Relaxed structures from a DFT study of a free-standing 0.84 nm diameter [111] nanowire of CoAl (Pm-3m); 24 atoms per repeat

They can include metastable forms, forms that only their symmetry keeps from distorting, and reference structures, such as a clean host or a free molecule. Many lattices were held, and may come from another functional.

A wire (12 Al and 12 Co atoms), relaxed in PBEsol:
24
Lattice="4.8899 0 0 0 18 0 0 -9 15.5885" pbc="T F F"
Al 4.109 3.306 4.5
Al 0.781 5.694 4.5
Co 1.661 3.453 4.626
Co 3.229 5.547 4.626
Al 0.815 2.117 6.419
Al 4.075 6.883 6.419
Co 3.26 2.243 6.491
Co 0 4.5 6.485
Al 2.445 4.5 6.53
Co 1.63 6.757 6.491
Al 2.411 1.05 8.408
Co 1.63 3.366 8.449
Al 4.075 3.405 8.426
Al 0.815 5.595 8.426
Co 3.26 5.634 8.449
Al 2.479 7.95 8.408
Co 4.859 1.233 8.472
Co 0.031 7.767 8.472
Co 3.291 2.28 10.285
Co 1.599 6.72 10.285
Co 0 4.5 10.401
Al 0.849 2.244 10.475
Al 2.445 4.5 10.545
Al 4.041 6.756 10.475

A wire (12 Al and 12 Co atoms, net moment 5.9 μB), relaxed in PBEsol:
24
Lattice="4.8899 0 0 0 18 0 0 -9 15.5885" pbc="T F F"
Al 4.122 3.322 4.495
Al 0.768 5.678 4.495
Co 1.69 3.449 4.603
Co 3.2 5.551 4.603
Al 0.815 2.124 6.423
Al 4.075 6.875 6.423
Co 3.26 2.243 6.491
Co 0 4.5 6.488
Al 2.445 4.5 6.527
Co 1.63 6.757 6.491
Al 2.398 1.054 8.424
Co 1.63 3.369 8.447
Al 4.075 3.402 8.428
Al 0.815 5.598 8.428
Co 3.26 5.631 8.447
Al 2.492 7.946 8.424
Co 4.83 1.211 8.48
Co 0.06 7.789 8.48
Co 3.32 2.261 10.3
Co 1.57 6.739 10.3
Co 0 4.5 10.401
Al 0.862 2.232 10.464
Al 2.445 4.5 10.537
Al 4.028 6.768 10.464
